Relaxed structures: Fm-3m SrS(100) on I-42d AgInS2(110)

8 cells of SrS(100) on 3 of AgInS2(110), with [01-1] along [1-10]; the film is strained by −1.2% and −2.5% in the plane and +0.8% along its normal. The learned potential PET-MAD placed the film on the substrate, for up to three pairs of terminations. DFT then relaxed up to 6 Å on each side of the interface, with the rest of the substrate held and the rest of the film rigid, and the same atoms of each slab alone.

The interface (33 Ag, 33 In, 114 S and 48 Sr atoms), relaxed in r2SCAN+rVV10:
228
Lattice="4.9448 6.6801 0 -16.0092 6.6801 0 0 0 53.76" pbc="T T F"
S -13.679 7.445 7.312
S -6.695 7.445 7.312
S 0.29 7.445 7.312
S -9.068 4.124 7.826
S -2.084 4.124 7.826
S -11.108 10.804 7.826
In -8.59 6.461 8.323
In -1.606 6.461 8.323
In -10.63 13.141 8.323
Ag -4.291 2.942 8.362
Ag -13.315 9.622 8.362
Ag -6.331 9.622 8.362
Ag -12.809 6.828 9.588
Ag -5.825 6.828 9.588
Ag 1.16 6.828 9.588
S -1.221 0.765 9.839
In -1.015 3.222 9.844
S -10.245 7.445 9.839
S -3.261 7.445 9.839
In -10.039 9.902 9.844
In -3.055 9.902 9.844
S -5.732 4.226 9.954
S 1.252 4.226 9.954
S -7.772 10.906 9.954
In -4.512 3.355 11.923
In 2.472 3.355 11.923
S -9.147 4.103 11.874
S -2.163 4.103 11.874
Ag -9 6.637 11.941
Ag -2.015 6.637 11.941
S -13.606 7.553 11.935
S -6.621 7.553 11.935
S 0.363 7.553 11.935
In -6.552 10.035 11.923
S -11.187 10.783 11.874
Ag -11.04 13.317 11.941
S -1.153 0.801 14.041
Ag -8.005 3.34 13.999
Ag -1.02 3.34 13.999
S -5.615 4.209 13.956
S 1.37 4.209 13.956
In -12.517 6.68 13.999
In -5.532 6.68 13.999
In 1.452 6.68 13.999
S -10.178 7.481 14.041
S -3.193 7.481 14.041
Ag -10.044 10.02 13.999
S -7.655 10.889 13.956
S -13.67 7.481 16.034
S -6.686 7.481 16.034
S 0.299 7.481 16.034
In 0 0 16.076
Ag -4.512 3.34 16.076
Ag 2.472 3.34 16.076
S -9.107 4.209 16.119
S -2.123 4.209 16.119
In -9.024 6.68 16.076
In -2.04 6.68 16.076
Ag -6.552 10.02 16.076
S -11.147 10.889 16.119
S -1.103 0.869 18.112
S -10.127 7.549 18.112
S -3.143 7.549 18.112
In -8.005 3.34 18.154
In -1.02 3.34 18.154
S -5.666 4.141 18.197
S 1.319 4.141 18.197
Ag -12.517 6.68 18.154
Ag -5.532 6.68 18.154
Ag 1.452 6.68 18.154
In -10.044 10.02 18.154
S -7.706 10.821 18.197
Ag 0 0 20.232
In -4.512 3.34 20.232
In 2.472 3.34 20.232
S -9.158 4.141 20.189
S -2.173 4.141 20.189
Ag -9.024 6.68 20.232
Ag -2.04 6.68 20.232
In -6.552 10.02 20.232
S -11.198 10.821 20.189
S -13.62 7.549 20.274
S -6.635 7.549 20.274
S 0.35 7.549 20.274
Ag -8.005 3.34 22.31
Ag -1.02 3.34 22.31
S -5.615 4.209 22.267
S 1.37 4.209 22.267
In -12.517 6.68 22.31
In -5.532 6.68 22.31
In 1.452 6.68 22.31
Ag -10.044 10.02 22.31
S -7.655 10.889 22.267
S -1.153 0.801 22.352
S -10.178 7.481 22.352
S -3.193 7.481 22.352
S 0.181 7.635 24.2
S -13.675 7.478 24.315
S -2.199 4.225 24.356
In -9.037 6.7 24.39
In -2.08 6.678 24.424
S -6.681 7.485 24.375
Ag -13.498 10.002 24.389
Ag -6.566 10.062 24.431
S -11.119 10.878 24.418
In -11.062 13.344 24.387
Ag -4.637 3.494 24.548
S -9.075 4.209 24.481
Ag 1.51 6.759 26.085
In -0.963 3.323 26.293
S -1.087 0.875 26.4
In -7.823 3.345 26.444
S 1.294 4.247 26.403
S -10.211 7.601 26.391
Ag -12.623 6.845 26.54
S -3.082 7.553 26.549
In -10.12 10.087 26.539
Ag -5.558 6.846 26.58
S -7.756 10.924 26.551
S -5.568 4.246 26.775
In -6.239 9.553 27.861
Ag -8.751 6.384 27.962
S -2.075 4.143 28.329
S 0.536 7.316 28.342
S -11.433 11.04 28.377
In -4.246 3.004 28.538
In 2.291 3.351 28.487
S -9.102 3.987 28.516
S -13.879 7.627 28.488
Ag -1.907 6.729 28.747
Ag -0.332 0.31 28.843
S -6.7 7.415 28.803
S 1.555 4.021 30.888
S -4.466 3.312 31.083
Sr -1.422 3.644 31.172
Sr -4.948 6.288 31.239
Sr 1.015 6.964 31.169
S -0.993 0.71 31.272
S -1.983 6.602 31.311
Sr -13.964 7.687 31.345
Sr -2.508 9.538 31.269
Sr -11.437 11.093 31.324
Sr -10.659 5.324 31.369
S -11.088 8.208 31.437
Sr -8.194 8.603 31.369
S -8.584 11.498 31.406
S -7.773 5.7 31.505
S -5.319 9.129 31.54
S -1.427 3.637 34.23
S 1.032 6.967 34.246
Sr -0.979 0.708 34.299
Sr -4.374 3.226 34.314
Sr 1.503 4.046 34.344
S -4.807 6.116 34.32
Sr -1.911 6.567 34.305
S -2.316 9.467 34.328
S -11.614 11.161 34.339
S -10.679 5.309 34.398
Sr -7.751 5.72 34.384
S -14.08 7.831 34.356
Sr -11.117 8.218 34.36
S -8.202 8.639 34.401
Sr -5.279 9.067 34.397
Sr -8.641 11.549 34.355
S -0.979 0.711 37.364
S -4.363 3.216 37.364
Sr -1.435 3.633 37.364
S 1.493 4.051 37.364
Sr -10.676 5.303 37.364
S -7.747 5.721 37.364
Sr -4.819 6.138 37.364
S -1.891 6.556 37.364
Sr 1.037 6.973 37.364
Sr -14.06 7.808 37.364
S -11.132 8.226 37.364
Sr -8.203 8.643 37.364
S -5.275 9.061 37.364
Sr -2.347 9.478 37.364
Sr -11.587 11.149 37.364
S -8.659 11.566 37.364
Sr -0.979 0.711 40.4
Sr -4.363 3.216 40.4
S -1.435 3.633 40.4
Sr 1.493 4.051 40.4
S -10.676 5.303 40.4
Sr -7.747 5.721 40.4
S -4.819 6.138 40.4
Sr -1.891 6.556 40.4
S 1.037 6.973 40.4
S -14.06 7.808 40.4
Sr -11.132 8.226 40.4
S -8.203 8.643 40.4
Sr -5.275 9.061 40.4
S -2.347 9.478 40.4
S -11.587 11.149 40.4
Sr -8.659 11.566 40.4
S -0.976 0.715 43.421
S -4.36 3.22 43.421
Sr -1.432 3.636 43.438
S 1.497 4.055 43.421
Sr -10.672 5.306 43.438
S -7.744 5.725 43.421
Sr -4.816 6.141 43.438
S -1.887 6.56 43.421
Sr 1.041 6.976 43.438
Sr -14.056 7.811 43.438
S -11.128 8.23 43.421
Sr -8.2 8.646 43.438
S -5.272 9.065 43.421
Sr -2.343 9.481 43.438
Sr -11.584 11.151 43.438
S -8.656 11.57 43.421
Sr -0.977 0.712 46.399
Sr -4.361 3.217 46.399
S -1.432 3.636 46.443
Sr 1.496 4.052 46.399
S -10.673 5.306 46.443
Sr -7.745 5.722 46.399
S -4.817 6.141 46.443
Sr -1.888 6.557 46.399
S 1.04 6.976 46.443
S -14.057 7.811 46.443
Sr -11.129 8.227 46.399
S -8.201 8.646 46.443
Sr -5.272 9.062 46.399
S -2.344 9.481 46.443
S -11.585 11.151 46.443
Sr -8.657 11.567 46.399

The strained slab of Fm-3m SrS(100) alone (48 S and 48 Sr atoms), relaxed in r2SCAN+rVV10:
96
Lattice="4.9448 6.6801 0 -16.0092 6.6801 0 0 0 28.8" pbc="T T F"
S -0.972 0.707 6.838
S -4.359 3.211 6.837
S 1.501 4.047 6.838
S -7.74 5.717 6.836
S -1.884 6.552 6.838
S -11.125 8.223 6.837
S -5.268 9.057 6.838
S -8.652 11.563 6.839
Sr -1.428 3.629 6.883
Sr -10.668 5.299 6.884
Sr -4.813 6.134 6.884
Sr 1.045 6.968 6.883
Sr -14.053 7.804 6.883
Sr -8.196 8.639 6.884
Sr -2.341 9.473 6.883
Sr -11.581 11.144 6.884
Sr -0.973 0.707 9.845
Sr -4.357 3.211 9.845
Sr 1.499 4.047 9.845
Sr -7.742 5.717 9.845
Sr -1.885 6.552 9.845
Sr -11.126 8.222 9.845
Sr -5.269 9.058 9.845
Sr -8.654 11.563 9.844
S -1.43 3.631 9.863
S -10.671 5.301 9.863
S -4.814 6.136 9.864
S 1.042 6.971 9.863
S -14.055 7.806 9.863
S -8.198 8.641 9.863
S -2.342 9.476 9.863
S -11.582 11.146 9.863
S -0.974 0.706 12.884
S -4.358 3.211 12.884
Sr -1.43 3.629 12.884
S 1.498 4.046 12.884
Sr -10.671 5.299 12.884
S -7.742 5.716 12.884
Sr -4.814 6.134 12.884
S -1.886 6.551 12.884
Sr 1.042 6.969 12.884
Sr -14.055 7.804 12.884
S -11.127 8.221 12.884
Sr -8.198 8.639 12.884
S -5.27 9.056 12.884
Sr -2.342 9.474 12.884
Sr -11.582 11.144 12.884
S -8.654 11.562 12.884
Sr -0.974 0.706 15.921
Sr -4.358 3.211 15.921
S -1.43 3.629 15.921
Sr 1.498 4.046 15.921
S -10.671 5.299 15.921
Sr -7.742 5.716 15.921
S -4.814 6.134 15.921
Sr -1.886 6.551 15.921
S 1.042 6.969 15.921
S -14.055 7.804 15.921
Sr -11.127 8.221 15.921
S -8.198 8.639 15.921
Sr -5.27 9.056 15.921
S -2.342 9.474 15.921
S -11.582 11.144 15.921
Sr -8.654 11.562 15.921
S -0.971 0.711 18.942
S -4.355 3.216 18.942
S 1.502 4.051 18.942
S -7.739 5.721 18.942
S -1.882 6.556 18.942
S -11.123 8.226 18.942
S -5.267 9.061 18.942
S -8.651 11.566 18.942
Sr -1.427 3.631 18.959
Sr -10.667 5.301 18.959
Sr -4.811 6.136 18.959
Sr 1.046 6.971 18.959
Sr -14.052 7.806 18.959
Sr -8.195 8.642 18.959
Sr -2.338 9.476 18.959
Sr -11.579 11.147 18.959
Sr -0.972 0.708 21.92
Sr -4.356 3.213 21.92
Sr 1.501 4.048 21.92
Sr -7.74 5.718 21.92
Sr -1.883 6.553 21.92
Sr -11.124 8.223 21.92
Sr -5.267 9.058 21.92
Sr -8.652 11.563 21.92
S -1.427 3.631 21.964
S -10.668 5.302 21.964
S -4.812 6.137 21.964
S 1.045 6.972 21.964
S -14.052 7.807 21.964
S -8.196 8.642 21.964
S -2.339 9.477 21.964
S -11.58 11.147 21.964
